Relaxed structures: InAs/AlAs0.125Sb0.875 on GaSb(110)

Each layer is strained to the substrate's lattice, and an alloy is one quasirandom cell.

A superlattice of the two layers (Al32As36In32Sb28), relaxed in r2SCAN:
128
Lattice="8.6394 0 0 0 12.218 0 0 0 34.426" pbc="T T T"
As 2.161 4.494 0.987
As 2.163 10.589 1.043
As 6.476 10.585 1
In 0.005 12.122 1.042
As 6.476 4.499 1.054
In 0.003 6.016 1.109
In 4.314 6.03 1.088
In 4.314 12.129 1.075
In 2.16 2.935 3.143
As 4.322 1.417 3.233
As 8.636 1.413 3.209
In 6.479 2.941 3.19
As 4.322 7.539 3.241
As 8.636 7.54 3.248
In 2.159 9.053 3.199
In 6.479 9.066 3.178
As 2.158 4.466 5.314
As 6.48 4.472 5.345
As 2.159 10.588 5.349
As 6.48 10.589 5.34
In 0.001 5.995 5.383
In 4.318 5.994 5.379
In 0.001 12.113 5.373
In 4.318 12.109 5.383
As 0 1.422 7.528
As 4.319 1.425 7.526
In 2.159 2.948 7.483
In 6.48 2.945 7.497
As 0 7.53 7.525
As 4.319 7.529 7.526
In 2.159 9.055 7.498
In 6.48 9.055 7.492
As 2.159 4.473 9.645
As 6.48 4.476 9.647
As 2.159 10.589 9.647
As 6.48 10.588 9.646
In 0 5.998 9.675
In 4.319 5.998 9.68
In 0 12.115 9.691
In 4.319 12.111 9.676
As 4.319 1.423 11.828
In 2.159 2.947 11.801
In 6.481 2.943 11.792
As 0.001 7.53 11.824
As 4.319 7.531 11.833
In 2.158 9.054 11.788
In 6.481 9.053 11.792
As 0.001 1.417 11.86
As 6.477 4.485 13.93
As 2.162 10.583 13.936
As 6.477 10.584 13.942
As 2.163 4.48 13.953
In 0 5.999 13.977
In 4.32 6.012 13.999
In 0.001 12.1 14.027
In 4.319 12.106 13.98
As 4.324 1.43 16.128
In 2.157 2.95 16.101
In 6.483 2.958 16.07
As 8.637 7.55 16.123
In 2.155 9.08 16.095
In 6.486 9.095 16.113
As 8.636 1.427 16.194
As 4.323 7.546 16.167
Al 4.316 0.128 18.204
Al 0.003 6.215 18.169
Al 4.318 6.179 18.209
Al 0.009 0.219 18.345
Sb 2.14 4.658 18.337
Sb 6.5 4.658 18.298
Sb 2.14 10.839 18.298
Sb 6.502 10.836 18.342
As 0.028 1.669 20.419
Sb 4.303 1.672 20.387
Al 6.59 3.071 20.436
Sb 0.02 7.698 20.385
Sb 4.299 7.697 20.396
Al 2.16 9.265 20.423
Al 6.479 9.225 20.459
Al 2.062 3.164 20.551
Al 0.002 0.197 22.447
Al 4.321 0.107 22.531
Al 0.105 6.118 22.539
Al 4.208 6.095 22.53
As 2.14 4.654 22.572
Sb 6.492 4.667 22.559
Sb 2.138 10.824 22.561
Sb 6.504 10.824 22.568
Al 2.151 3.242 24.633
Sb 0.019 1.651 24.695
Sb 4.297 1.658 24.687
Al 6.483 3.157 24.732
Sb 0.017 7.711 24.68
Sb 4.303 7.712 24.683
Al 2.144 9.291 24.736
Al 6.495 9.266 24.723
Al 4.306 0.127 26.869
Sb 2.143 4.652 26.906
Sb 6.496 4.657 26.918
Al 0.005 6.211 26.864
Al 4.314 6.187 26.876
Sb 2.138 10.823 26.915
Sb 6.501 10.821 26.914
Al 0.016 0.216 26.969
As 0.025 1.668 29.021
Sb 4.306 1.667 29.036
Sb 0.016 7.711 29.047
Sb 4.302 7.709 29.04
Al 6.589 3.071 29.066
Al 2.064 3.154 29.14
Al 6.478 9.244 29.076
Al 2.159 9.27 29.068
Al 0 0.207 31.04
Al 4.207 6.077 31.14
Al 4.322 0.107 31.172
As 2.137 4.641 31.182
Sb 6.495 4.653 31.211
Al 0.106 6.111 31.174
Sb 2.133 10.829 31.218
Sb 6.508 10.826 31.207
Sb 0.017 1.671 33.26
Sb 4.298 1.675 33.306
Al 2.154 3.256 33.283
Sb 0.02 7.708 33.299
Sb 4.299 7.71 33.257
Al 6.481 3.171 33.424
Al 6.488 9.243 33.364
Al 2.152 9.279 33.403
